Relaxed structures from a DFT study of the C vacancy at the Si core of the basal 30° Shockley partial in SiC (P63mc)

They can include metastable forms and reference structures, such as a clean host or a free molecule. Learned potentials proposed many of the starting structures, and made any amorphous part.

The defect in the dipole's cell (C447Si448), relaxed in r2SCAN:
895
Lattice="19.1785 -20.1684 -0.681 18.2296 20.1684 0.7312 0 0 12.3107" pbc="T T T"
C 20.747 -0.307 0.031
Si 11.871 0.265 0.049
Si 17.155 0.312 0.038
Si 20.833 -2.196 0.148
C 15.403 -0.329 0.091
C 17.265 -17.957 0.188
Si 20.832 -17.333 0.194
C 20.886 -15.443 0.248
Si 19.11 -4.726 0.238
C 19.064 -2.83 0.167
C 24.439 -2.787 0.201
Si 15.496 -2.218 0.197
Si 26.202 -2.097 0.223
C 15.55 -15.434 0.277
Si 19.112 -14.809 0.257
C 19.14 -12.914 0.289
C 24.502 -12.927 0.319
Si 15.584 -12.288 0.319
Si 20.925 -12.29 0.293
C 15.592 -10.403 0.322
C 20.932 -10.399 0.308
Si 17.369 -9.772 0.304
Si 22.713 -9.763 0.332
C 17.362 -7.879 0.289
C 22.706 -7.861 0.33
Si 15.583 -7.26 0.3
Si 20.919 -7.242 0.295
C 15.564 -5.374 0.275
C 20.901 -5.349 0.256
Si 13.783 -4.755 0.312
Si 24.474 -4.685 0.296
C 13.746 -2.861 0.278
Si 10.251 -2.317 0.337
C 13.804 -12.902 0.354
C 10.257 -10.388 0.419
C 26.288 -10.403 0.395
Si 12.036 -9.773 0.37
C 12.033 -7.891 0.354
Si 10.253 -7.284 0.414
Si 26.285 -7.2 0.415
C 10.249 -5.412 0.42
C 26.281 -5.277 0.392
Si 28.069 -9.765 0.461
C 28.064 -7.85 0.49
Si 8.479 -4.784 0.494
C 8.487 -2.906 0.535
C 31.66 -5.344 0.607
Si 29.879 -4.687 0.56
C 29.907 -2.789 0.625
Si 4.996 -2.222 0.65
Si 8.667 0.248 0.592
C 3.217 -2.845 0.666
Si 31.731 -2.187 0.701
C 5.071 -0.328 0.749
C 31.851 -0.292 0.838
Si 3.322 0.312 0.777
Si 35.413 0.321 0.837
Si 30.102 0.354 0.899
C 3.423 2.202 0.874
Si 7.05 2.787 0.94
C 8.848 2.115 0.991
C 30.195 2.248 1.004
Si 33.734 2.846 0.954
C 7.09 4.684 0.999
Si 5.303 5.338 0.967
Si 7.112 7.861 1.047
Si 28.477 2.977 1.1
C 28.49 4.835 1.138
Si 10.7 5.297 1.126
Si 32.015 5.376 1.056
C 10.691 7.212 1.13
C 25.005 2.329 1.245
Si 26.71 5.425 1.22
C 26.707 7.302 1.219
Si 12.473 7.854 1.211
Si 28.487 7.907 1.16
C 12.463 9.756 1.222
Si 24.926 10.4 1.22
C 24.928 12.282 1.218
Si 25.223 0.47 1.345
Si 23.227 2.883 1.347
C 12.5 4.684 1.261
C 23.181 4.765 1.307
Si 16.081 5.349 1.329
Si 21.405 5.377 1.335
C 16.054 7.246 1.285
C 21.383 7.267 1.303
Si 17.83 7.875 1.304
Si 23.153 7.898 1.276
C 17.818 9.765 1.292
C 23.149 9.778 1.26
Si 14.247 10.392 1.265
Si 19.596 10.398 1.29
C 14.247 12.294 1.286
C 19.601 12.292 1.298
Si 12.466 12.928 1.255
Si 17.825 12.915 1.309
Si 23.157 12.909 1.266
C 17.848 14.805 1.341
C 23.172 14.792 1.299
Si 16.075 15.439 1.343
Si 21.408 15.431 1.336
C 14.345 2.19 1.424
C 19.715 2.214 1.425
Si 12.527 2.786 1.356
Si 17.925 2.836 1.427
C 17.87 4.725 1.357
C 16.125 17.334 1.404
Si 17.916 17.964 1.418
Si 19.827 0.32 1.544
C 17.996 19.859 1.495
C 18.074 -0.32 1.581
C 23.471 -0.276 1.565
Si 14.458 0.299 1.603
C 19.928 -17.96 1.718
Si 18.163 -17.329 1.735
C 16.4 -2.845 1.736
C 21.753 -2.809 1.709
Si 18.158 -2.209 1.692
Si 23.535 -2.169 1.716
C 12.667 -0.351 1.696
C 18.213 -15.439 1.789
Si 16.444 -14.805 1.816
Si 21.792 -14.816 1.797
C 16.47 -12.913 1.849
C 21.819 -12.917 1.83
Si 18.251 -12.29 1.833
C 18.259 -10.402 1.841
Si 20.038 -9.768 1.843
C 14.695 -7.88 1.847
C 20.03 -7.872 1.832
Si 18.248 -7.252 1.822
C 18.228 -5.363 1.787
C 23.584 -5.336 1.834
Si 16.444 -4.738 1.796
Si 21.791 -4.711 1.789
Si 12.831 -2.233 1.809
Si 12.922 -12.274 1.904
Si 23.606 -12.294 1.855
C 12.927 -10.397 1.9
C 23.61 -10.397 1.877
Si 14.702 -9.771 1.864
Si 25.393 -9.759 1.924
C 25.387 -7.846 1.937
Si 12.913 -7.265 1.882
Si 23.597 -7.231 1.874
C 12.895 -5.378 1.867
Si 11.114 -4.757 1.942
C 27.136 -2.603 1.917
Si 9.363 -9.774 1.967
C 9.361 -7.897 1.957
Si 7.588 -7.276 2.018
Si 28.953 -7.21 2.047
C 7.597 -5.4 2.043
Si 27.158 -4.61 1.954
C 11.069 -2.831 1.951
C 28.951 -5.291 2.069
Si 5.837 -4.75 2.103
Si 7.665 -2.259 2.117
Si 32.572 -4.719 2.167
C 5.875 -2.856 2.163
C 32.619 -2.822 2.233
Si 2.344 -2.209 2.216
Si 29.006 -2.133 2.169
C 7.826 -0.367 2.196
Si 27.534 0.609 2.159
Si 34.421 -2.2 2.268
C 2.416 -0.314 2.293
Si 0.662 0.318 2.315
Si 6.024 0.287 2.277
C 29.175 -0.27 2.445
C 34.507 -0.305 2.363
Si 32.744 0.331 2.396
C 6.125 2.174 2.446
Si 4.343 2.819 2.43
C 32.837 2.22 2.486
Si 31.084 2.862 2.549
C 4.394 4.712 2.489
Si 9.782 2.727 2.622
C 9.793 4.645 2.629
C 31.122 4.751 2.6
Si 8.001 5.309 2.563
C 8.008 7.221 2.591
C 27.613 2.386 2.663
Si 29.367 5.418 2.675
C 29.375 7.296 2.69
Si 9.793 7.85 2.658
C 9.786 9.757 2.688
Si 25.851 2.914 2.788
C 25.824 4.791 2.781
Si 13.398 5.329 2.802
Si 24.056 5.395 2.832
C 13.377 7.231 2.764
C 18.724 7.253 2.849
C 24.042 7.281 2.812
Si 15.155 7.866 2.813
Si 20.496 7.881 2.843
Si 25.817 7.903 2.766
C 15.143 9.76 2.809
C 20.486 9.768 2.827
C 25.814 9.777 2.75
Si 11.565 10.397 2.752
Si 16.924 10.394 2.829
Si 22.262 10.402 2.805
C 11.56 12.31 2.78
C 16.928 12.292 2.843
C 22.266 12.29 2.808
Si 15.148 12.917 2.834
Si 20.493 12.915 2.837
C 11.61 2.136 2.898
C 22.371 2.22 2.91
Si 20.59 2.843 2.946
C 15.195 4.713 2.868
C 20.534 4.732 2.887
Si 18.751 5.358 2.888
C 15.171 14.81 2.866
C 20.514 14.801 2.869
Si 18.745 15.436 2.889
C 18.791 17.33 2.946
C 17.044 2.205 2.975
Si 15.244 2.823 2.951
C 15.411 -0.334 3.134
C 20.731 -0.312 3.097
Si 17.159 0.31 3.092
Si 22.493 0.328 3.053
C 19.058 -2.833 3.245
Si 20.824 -2.2 3.224
C 17.265 -17.957 3.263
Si 20.834 -17.334 3.269
C 20.887 -15.443 3.325
Si 19.112 -14.81 3.333
C 15.565 -5.375 3.349
C 20.898 -5.355 3.33
Si 19.108 -4.728 3.315
C 13.746 -2.866 3.334
C 24.425 -2.81 3.298
Si 15.497 -2.222 3.261
Si 11.795 0.255 3.297
C 15.55 -15.434 3.353
C 13.806 -12.903 3.431
C 19.14 -12.914 3.366
C 24.499 -12.924 3.396
Si 15.584 -12.288 3.394
Si 20.925 -12.291 3.37
C 15.592 -10.403 3.397
C 20.932 -10.399 3.385
Si 12.036 -9.774 3.446
Si 17.369 -9.772 3.38
Si 22.713 -9.765 3.41
C 12.033 -7.892 3.431
C 17.363 -7.879 3.365
C 22.705 -7.864 3.407
Si 15.583 -7.26 3.377
Si 20.918 -7.246 3.37
Si 13.785 -4.757 3.384
Si 24.472 -4.701 3.38
C 10.255 -10.389 3.496
C 26.287 -10.404 3.472
Si 28.07 -9.768 3.537
Si 10.252 -7.286 3.482
Si 26.283 -7.213 3.487
C 10.248 -5.415 3.49
C 26.275 -5.3 3.47
Si 26.174 -2.066 3.498
C 28.064 -7.854 3.567
Si 8.476 -4.79 3.582
Si 29.882 -4.691 3.639
C 8.475 -2.916 3.645
Si 10.23 -2.316 3.598
C 31.662 -5.346 3.683
C 3.218 -2.844 3.737
C 29.915 -2.793 3.705
Si 4.998 -2.222 3.719
Si 31.731 -2.184 3.778
C 5.081 -0.327 3.792
Si 3.326 0.311 3.834
Si 8.595 0.262 3.842
C 31.825 -0.289 3.918
Si 35.414 0.321 3.911
C 3.426 2.201 3.948
Si 30.056 0.357 3.988
Si 7.036 2.802 4.025
Si 33.734 2.846 4.028
Si 5.299 5.342 4.045
C 8.813 2.138 4.087
C 30.194 2.24 4.091
C 7.082 4.695 4.078
Si 32.016 5.375 4.133
Si 7.111 7.86 4.124
C 10.22 -0.506 4.16
Si 28.467 2.921 4.198
C 28.482 4.798 4.223
Si 10.701 5.297 4.2
C 10.691 7.212 4.205
Si 28.485 7.906 4.237
C 25.04 2.134 4.326
C 12.505 4.688 4.332
Si 26.71 5.409 4.299
C 26.708 7.291 4.296
Si 12.473 7.853 4.287
C 12.463 9.755 4.298
C 23.149 9.774 4.337
Si 14.247 10.391 4.342
Si 24.925 10.4 4.297
C 24.928 12.282 4.295
Si 12.466 12.927 4.333
Si 23.157 12.909 4.342
Si 12.54 2.796 4.427
Si 23.256 2.814 4.423
C 17.869 4.723 4.435
C 23.2 4.721 4.385
Si 16.08 5.347 4.406
Si 21.417 5.356 4.412
C 16.054 7.244 4.363
C 21.39 7.254 4.381
Si 17.83 7.874 4.381
Si 23.156 7.893 4.353
C 17.817 9.764 4.369
Si 19.596 10.398 4.367
C 14.248 12.293 4.363
C 19.601 12.292 4.376
Si 17.825 12.915 4.386
C 17.848 14.805 4.418
C 23.172 14.792 4.372
Si 16.076 15.439 4.419
Si 21.408 15.431 4.411
Si 25.168 0.127 4.517
C 14.361 2.191 4.495
C 19.714 2.211 4.501
Si 17.923 2.833 4.504
C 16.126 17.334 4.478
Si 17.917 17.964 4.495
C 23.358 -0.335 4.61
Si 19.814 0.317 4.616
C 17.996 19.859 4.572
C 18.054 -0.321 4.658
Si 14.542 0.297 4.665
C 19.931 -17.961 4.795
Si 18.164 -17.33 4.811
C 16.387 -2.842 4.814
C 21.715 -2.84 4.791
Si 18.149 -2.21 4.77
Si 23.476 -2.211 4.792
C 12.851 -0.366 4.752
C 18.214 -15.44 4.866
Si 16.445 -14.805 4.893
Si 21.788 -14.812 4.876
C 16.47 -12.912 4.926
C 21.816 -12.915 4.908
Si 18.251 -12.29 4.91
Si 23.605 -12.295 4.934
C 18.259 -10.402 4.919
Si 14.707 -9.776 4.941
Si 20.038 -9.769 4.921
C 14.706 -7.893 4.925
C 20.03 -7.873 4.91
Si 18.247 -7.253 4.899
C 12.929 -5.418 4.944
C 18.224 -5.364 4.864
C 23.577 -5.344 4.916
Si 16.438 -4.737 4.874
Si 21.777 -4.729 4.869
Si 12.877 -2.26 4.882
Si 12.923 -12.274 4.979
C 12.928 -10.396 4.977
C 23.609 -10.398 4.956
Si 9.364 -9.77 5.044
Si 25.393 -9.763 5.002
C 9.364 -7.89 5.035
C 25.387 -7.851 5.014
Si 12.93 -7.285 4.959
Si 23.596 -7.236 4.953
Si 11.155 -4.837 5.016
Si 27.187 -4.678 5.024
C 11.169 -3.007 5.02
C 27.206 -2.772 4.988
Si 7.587 -7.277 5.096
Si 28.965 -7.23 5.125
C 7.589 -5.404 5.123
C 28.973 -5.329 5.147
Si 5.827 -4.756 5.181
Si 32.577 -4.722 5.242
C 5.842 -2.869 5.242
Si 7.602 -2.251 5.198
Si 29.02 -2.158 5.249
C 32.627 -2.826 5.305
Si 2.351 -2.209 5.293
Si 34.426 -2.201 5.342
C 7.615 -0.357 5.296
C 2.434 -0.314 5.369
C 34.514 -0.306 5.433
Si 0.671 0.317 5.391
Si 5.928 0.303 5.369
C 29.159 -0.272 5.515
Si 32.757 0.331 5.459
C 6.1 2.188 5.526
Si 4.332 2.831 5.51
C 32.842 2.221 5.561
Si 31.09 2.863 5.623
C 4.387 4.72 5.567
Si 8.003 5.309 5.64
Si 9.801 2.74 5.689
C 9.798 4.652 5.705
C 31.125 4.752 5.675
Si 29.37 5.419 5.741
C 8.008 7.221 5.669
Si 9.793 7.848 5.736
C 27.598 2.355 5.753
C 25.82 4.764 5.847
C 13.375 7.229 5.842
C 29.377 7.296 5.762
Si 25.817 7.901 5.839
C 9.787 9.754 5.765
C 25.815 9.777 5.826
Si 11.569 10.391 5.829
C 10.246 -0.514 5.901
Si 25.84 2.877 5.854
C 15.193 4.712 5.949
Si 13.396 5.325 5.882
Si 24.056 5.384 5.906
C 18.724 7.252 5.925
C 24.044 7.273 5.887
Si 15.155 7.865 5.89
Si 20.497 7.879 5.918
C 15.143 9.758 5.886
C 20.486 9.767 5.903
Si 16.924 10.393 5.906
Si 22.262 10.401 5.881
C 11.569 12.298 5.858
C 16.929 12.291 5.92
C 22.267 12.291 5.884
Si 15.15 12.915 5.911
Si 20.494 12.915 5.914
C 15.174 14.808 5.943
C 20.515 14.802 5.947
C 11.641 2.154 5.957
C 22.373 2.213 5.992
Si 15.241 2.822 6.031
Si 20.59 2.84 6.022
C 20.535 4.729 5.964
Si 18.752 5.357 5.964
Si 18.747 15.436 5.966
C 18.794 17.331 6.023
C 25.966 -0.323 6.127
Si 22.467 0.32 6.126
Si 27.596 0.543 6.144
C 17.041 2.205 6.056
C 15.402 -0.33 6.245
C 20.712 -0.317 6.175
Si 11.872 0.265 6.204
Si 17.153 0.31 6.189
C 17.266 -17.957 6.34
Si 20.832 -17.334 6.349
C 19.049 -2.837 6.324
Si 20.812 -2.206 6.304
C 15.551 -15.434 6.43
C 20.885 -15.443 6.404
Si 19.111 -14.81 6.412
C 19.14 -12.914 6.444
Si 20.924 -12.291 6.449
C 17.363 -7.879 6.444
C 15.564 -5.375 6.43
C 20.893 -5.36 6.414
Si 19.104 -4.731 6.394
C 13.745 -2.862 6.432
C 24.431 -2.817 6.37
Si 15.495 -2.219 6.352
Si 26.221 -2.169 6.434
C 13.806 -12.902 6.508
C 24.501 -12.928 6.474
Si 15.584 -12.287 6.473
C 15.592 -10.403 6.477
C 20.931 -10.4 6.464
Si 12.036 -9.774 6.525
Si 17.369 -9.772 6.459
Si 22.713 -9.766 6.489
C 12.033 -7.891 6.509
C 22.705 -7.866 6.488
Si 15.583 -7.26 6.455
Si 20.917 -7.249 6.451
C 26.277 -5.316 6.548
Si 13.783 -4.755 6.467
Si 24.47 -4.71 6.458
Si 10.251 -2.317 6.492
C 10.255 -10.39 6.572
C 26.287 -10.406 6.55
Si 28.07 -9.772 6.616
C 28.066 -7.861 6.645
Si 10.252 -7.284 6.568
Si 26.282 -7.222 6.568
C 10.25 -5.412 6.575
Si 8.479 -4.784 6.649
Si 29.894 -4.705 6.714
C 8.487 -2.906 6.69
Si 8.667 0.248 6.748
C 31.672 -5.353 6.76
C 3.216 -2.845 6.821
C 29.942 -2.808 6.776
Si 4.996 -2.222 6.805
Si 31.752 -2.193 6.852
C 5.071 -0.328 6.904
Si 3.322 0.312 6.932
C 31.879 -0.298 6.987
Si 35.415 0.321 6.986
C 3.423 2.202 7.029
Si 30.142 0.342 7.056
C 8.848 2.114 7.146
Si 7.05 2.787 7.095
Si 33.736 2.845 7.105
Si 5.303 5.337 7.122
C 30.203 2.241 7.164
C 7.09 4.684 7.154
Si 32.017 5.376 7.209
Si 7.112 7.859 7.203
Si 28.482 2.97 7.269
C 28.492 4.826 7.295
Si 10.7 5.296 7.281
C 10.691 7.211 7.285
Si 28.486 7.904 7.31
C 25 2.242 7.445
C 12.5 4.683 7.416
Si 26.709 5.408 7.367
C 16.054 7.245 7.44
C 26.707 7.29 7.368
Si 12.473 7.852 7.365
Si 23.155 7.893 7.429
C 12.465 9.752 7.377
C 17.817 9.764 7.446
C 23.149 9.774 7.413
Si 14.248 10.389 7.42
Si 19.596 10.397 7.443
Si 24.925 10.399 7.374
C 14.252 12.29 7.441
C 24.927 12.281 7.373
Si 12.471 12.921 7.411
Si 23.157 12.909 7.421
Si 12.528 2.785 7.511
Si 23.229 2.858 7.512
C 17.87 4.725 7.511
C 23.185 4.747 7.464
Si 16.081 5.349 7.483
Si 21.408 5.369 7.49
C 21.385 7.261 7.459
Si 17.83 7.875 7.458
C 19.601 12.291 7.452
Si 17.825 12.915 7.463
C 17.849 14.805 7.495
C 23.172 14.792 7.454
Si 16.077 15.438 7.496
Si 21.407 15.431 7.491
Si 25.071 0.347 7.608
C 14.346 2.189 7.579
C 19.713 2.213 7.578
Si 17.924 2.836 7.58
C 16.127 17.334 7.555
Si 17.917 17.964 7.572
C 17.997 19.859 7.647
C 18.064 -0.323 7.735
C 23.344 -0.306 7.697
Si 19.811 0.318 7.695
Si 18.151 -2.211 7.85
Si 14.459 0.298 7.759
C 19.927 -17.96 7.874
Si 18.163 -17.33 7.89
C 18.213 -15.44 7.944
C 18.225 -5.366 7.944
Si 21.781 -4.722 7.946
C 16.395 -2.846 7.892
C 21.729 -2.827 7.865
Si 23.5 -2.189 7.866
C 12.668 -0.351 7.852
Si 16.444 -14.806 7.971
Si 21.791 -14.816 7.953
C 16.47 -12.913 8.004
C 21.818 -12.917 7.986
Si 18.251 -12.29 7.988
Si 23.606 -12.296 8.011
C 18.259 -10.402 7.997
C 23.609 -10.399 8.034
Si 14.703 -9.77 8.019
Si 20.038 -9.769 8
C 14.695 -7.879 8.003
C 20.03 -7.874 7.991
Si 12.914 -7.265 8.036
Si 18.248 -7.254 7.978
Si 23.596 -7.235 8.033
C 12.895 -5.378 8.022
C 23.579 -5.341 7.997
Si 16.442 -4.739 7.952
C 27.213 -2.742 8.024
Si 12.832 -2.233 7.964
Si 12.925 -12.271 8.057
C 12.928 -10.394 8.055
Si 9.364 -9.772 8.121
Si 25.393 -9.764 8.082
C 9.362 -7.897 8.112
C 25.386 -7.854 8.095
Si 11.114 -4.757 8.098
Si 27.192 -4.669 8.092
C 11.069 -2.831 8.106
Si 7.588 -7.275 8.172
Si 28.966 -7.23 8.201
C 7.597 -5.4 8.198
C 28.976 -5.326 8.222
Si 5.837 -4.75 8.258
Si 32.579 -4.723 8.322
C 5.875 -2.856 8.318
Si 7.664 -2.259 8.272
Si 29.055 -2.165 8.315
C 32.631 -2.826 8.388
Si 2.344 -2.209 8.371
Si 34.429 -2.201 8.423
C 7.826 -0.367 8.351
C 2.415 -0.314 8.448
Si 6.024 0.287 8.433
C 34.521 -0.306 8.516
Si 0.661 0.318 8.47
Si 32.766 0.33 8.548
Si 27.643 0.554 8.499
C 29.279 -0.296 8.6
C 6.124 2.174 8.601
C 32.846 2.22 8.64
Si 4.342 2.819 8.586
C 4.393 4.712 8.645
Si 31.095 2.866 8.702
Si 8.001 5.308 8.719
C 8.008 7.221 8.747
C 27.623 2.378 8.831
Si 9.783 2.727 8.777
C 9.793 4.645 8.784
C 31.127 4.755 8.752
Si 29.374 5.429 8.824
C 29.378 7.303 8.84
Si 9.793 7.848 8.814
C 9.787 9.753 8.844
Si 25.855 2.924 8.946
C 25.83 4.795 8.929
C 13.376 7.23 8.919
Si 25.818 7.905 8.915
C 25.815 9.779 8.902
Si 11.57 10.39 8.907
C 11.569 12.297 8.935
C 15.195 4.713 9.023
C 20.529 4.735 9.042
Si 13.398 5.329 8.957
Si 18.748 5.36 9.042
Si 24.056 5.398 8.984
C 18.722 7.255 9.004
C 24.043 7.282 8.965
Si 15.155 7.865 8.968
Si 20.494 7.884 8.996
C 15.144 9.758 8.964
C 20.485 9.77 8.98
Si 16.925 10.394 8.984
Si 22.261 10.402 8.957
C 16.93 12.291 8.998
C 22.266 12.291 8.962
Si 15.151 12.915 8.989
Si 20.493 12.915 8.992
C 15.176 14.807 9.021
C 20.513 14.801 9.025
Si 18.745 15.436 9.044
C 26.064 -0.246 9.135
C 11.61 2.136 9.053
C 17.044 2.205 9.131
C 22.358 2.229 9.073
Si 15.244 2.823 9.107
Si 20.58 2.847 9.102
C 18.79 17.33 9.102
Si 22.444 0.335 9.207
C 15.412 -0.334 9.292
C 20.702 -0.313 9.256
Si 17.159 0.311 9.251
C 17.267 -17.957 9.42
Si 20.833 -17.334 9.425
C 19.052 -2.835 9.403
C 24.452 -2.788 9.438
Si 15.496 -2.222 9.419
Si 20.816 -2.201 9.381
C 15.551 -15.434 9.509
C 20.886 -15.443 9.481
Si 19.112 -14.81 9.489
C 19.14 -12.914 9.522
Si 15.584 -12.287 9.55
Si 20.925 -12.291 9.526
C 20.931 -10.399 9.542
Si 17.369 -9.772 9.536
C 17.362 -7.879 9.521
Si 15.583 -7.26 9.533
Si 20.918 -7.245 9.529
C 15.564 -5.375 9.505
C 20.896 -5.355 9.491
Si 13.784 -4.757 9.54
Si 19.105 -4.729 9.472
Si 24.48 -4.691 9.531
C 13.746 -2.866 9.49
Si 26.239 -2.115 9.471
Si 11.796 0.255 9.453
C 13.805 -12.901 9.586
C 24.5 -12.925 9.552
C 15.592 -10.402 9.552
C 26.287 -10.404 9.629
Si 12.037 -9.771 9.601
Si 22.713 -9.765 9.567
C 12.034 -7.89 9.586
C 22.705 -7.864 9.567
Si 10.253 -7.285 9.637
Si 26.284 -7.214 9.644
C 10.248 -5.414 9.645
C 26.282 -5.304 9.619
C 10.257 -10.384 9.651
Si 28.07 -9.77 9.693
C 28.066 -7.858 9.722
Si 8.476 -4.79 9.738
C 31.67 -5.352 9.839
Si 29.892 -4.703 9.795
C 8.475 -2.916 9.801
Si 10.23 -2.315 9.753
C 3.217 -2.844 9.892
C 29.937 -2.808 9.861
Si 4.997 -2.221 9.874
Si 31.747 -2.187 9.934
C 5.08 -0.327 9.947
Si 3.325 0.311 9.989
Si 8.595 0.262 9.997
C 31.869 -0.292 10.078
Si 35.417 0.321 10.07
Si 30.12 0.357 10.135
C 3.425 2.201 10.104
C 8.813 2.138 10.242
C 30.208 2.248 10.242
Si 7.036 2.802 10.18
Si 33.737 2.846 10.185
C 7.082 4.694 10.234
Si 5.299 5.342 10.201
C 10.22 -0.506 10.316
Si 28.484 2.956 10.34
Si 32.017 5.377 10.288
Si 7.111 7.86 10.281
C 28.493 4.824 10.37
Si 10.702 5.297 10.356
Si 26.718 5.432 10.445
C 10.691 7.211 10.361
C 26.711 7.307 10.446
Si 12.474 7.852 10.443
Si 28.489 7.914 10.389
C 24.928 12.283 10.449
C 24.998 2.273 10.506
C 12.506 4.688 10.488
C 23.183 4.759 10.54
C 16.053 7.245 10.518
C 21.384 7.267 10.537
Si 17.828 7.876 10.536
Si 23.153 7.9 10.507
C 12.465 9.753 10.455
C 17.817 9.765 10.525
C 23.149 9.779 10.491
Si 14.248 10.389 10.498
Si 19.596 10.399 10.522
Si 24.926 10.401 10.451
C 14.251 12.29 10.519
C 19.601 12.293 10.531
Si 12.471 12.922 10.488
Si 17.825 12.915 10.542
Si 23.157 12.909 10.496
C 23.172 14.793 10.527
Si 25.112 0.383 10.612
Si 12.541 2.796 10.583
Si 23.227 2.872 10.584
C 17.867 4.724 10.59
Si 16.079 5.348 10.562
Si 21.405 5.375 10.567
C 17.849 14.805 10.575
Si 16.076 15.438 10.576
Si 21.407 15.431 10.567
C 16.126 17.334 10.637
C 23.37 -0.284 10.743
C 14.362 2.191 10.651
C 19.71 2.215 10.659
Si 17.921 2.835 10.661
Si 17.917 17.963 10.652
C 17.998 19.859 10.73
C 18.057 -0.319 10.821
Si 14.543 0.298 10.822
Si 19.816 0.321 10.782
C 21.739 -2.818 10.937
Si 18.151 -2.208 10.929
Si 23.51 -2.168 10.932
C 12.852 -0.366 10.909
C 19.93 -17.961 10.952
Si 18.164 -17.33 10.969
C 18.214 -15.44 11.023
Si 16.444 -14.805 11.05
Si 21.788 -14.812 11.031
C 18.224 -5.363 11.022
Si 16.439 -4.736 11.031
Si 21.786 -4.714 11.02
C 16.389 -2.841 10.971
Si 12.877 -2.26 11.038
C 16.469 -12.912 11.082
C 21.817 -12.914 11.064
Si 12.924 -12.271 11.135
Si 18.251 -12.29 11.066
Si 23.606 -12.294 11.09
C 12.929 -10.393 11.133
C 18.259 -10.401 11.074
C 23.611 -10.396 11.112
Si 14.707 -9.775 11.097
Si 20.038 -9.768 11.078
C 14.706 -7.892 11.081
C 20.029 -7.871 11.068
Si 12.931 -7.284 11.115
Si 18.246 -7.252 11.056
Si 23.598 -7.228 11.108
C 12.929 -5.417 11.1
C 23.584 -5.332 11.069
C 27.2 -2.727 11.093
Si 9.366 -9.768 11.2
Si 25.394 -9.758 11.16
C 9.365 -7.888 11.191
C 25.389 -7.843 11.174
Si 11.155 -4.836 11.172
Si 27.187 -4.652 11.165
C 11.169 -3.007 11.176
Si 7.587 -7.277 11.252
Si 28.963 -7.224 11.279
C 7.589 -5.404 11.278
C 28.969 -5.32 11.3
Si 5.827 -4.756 11.337
Si 32.574 -4.721 11.401
C 5.842 -2.869 11.397
Si 7.601 -2.251 11.354
Si 2.351 -2.209 11.449
Si 29.022 -2.145 11.382
C 32.623 -2.825 11.469
Si 34.424 -2.2 11.504
C 7.614 -0.357 11.451
C 2.434 -0.314 11.525
Si 0.67 0.317 11.548
Si 5.928 0.303 11.524
C 29.187 -0.261 11.629
C 34.518 -0.306 11.597
Si 32.762 0.331 11.626
C 6.1 2.188 11.681
C 32.845 2.221 11.72
Si 4.332 2.831 11.666
C 4.387 4.72 11.723
Si 9.801 2.74 11.845
Si 31.094 2.867 11.778
C 31.125 4.755 11.831
Si 8.003 5.31 11.795
C 8.009 7.221 11.824
C 27.596 2.415 11.871
C 9.798 4.652 11.861
Si 29.373 5.43 11.897
C 29.377 7.305 11.918
Si 9.793 7.849 11.892
C 9.786 9.756 11.922
Si 25.844 2.971 11.995
C 25.827 4.827 11.999
Si 13.396 5.326 12.039
C 13.375 7.229 11.999
C 24.041 7.292 12.043
Si 15.155 7.865 12.046
Si 25.818 7.909 11.995
C 15.143 9.759 12.043
C 25.816 9.783 11.982
Si 11.569 10.393 11.985
Si 22.262 10.404 12.036
C 11.567 12.301 12.013
C 22.267 12.293 12.04
C 10.246 -0.514 12.056
C 25.977 -0.262 12.107
C 11.641 2.154 12.113
C 22.368 2.235 12.149
C 15.193 4.713 12.105
C 20.531 4.736 12.12
Si 18.749 5.36 12.12
Si 24.052 5.411 12.061
C 18.722 7.255 12.081
Si 20.494 7.886 12.074
C 20.486 9.772 12.059
Si 16.924 10.394 12.062
C 16.929 12.291 12.077
Si 15.149 12.916 12.068
Si 20.494 12.915 12.07
C 15.172 14.808 12.1
C 20.515 14.803 12.102
Si 18.747 15.437 12.122
Si 27.621 0.589 12.159
C 17.041 2.206 12.213
Si 15.24 2.823 12.188
Si 20.585 2.847 12.18
C 18.794 17.331 12.18
Si 22.507 0.346 12.286
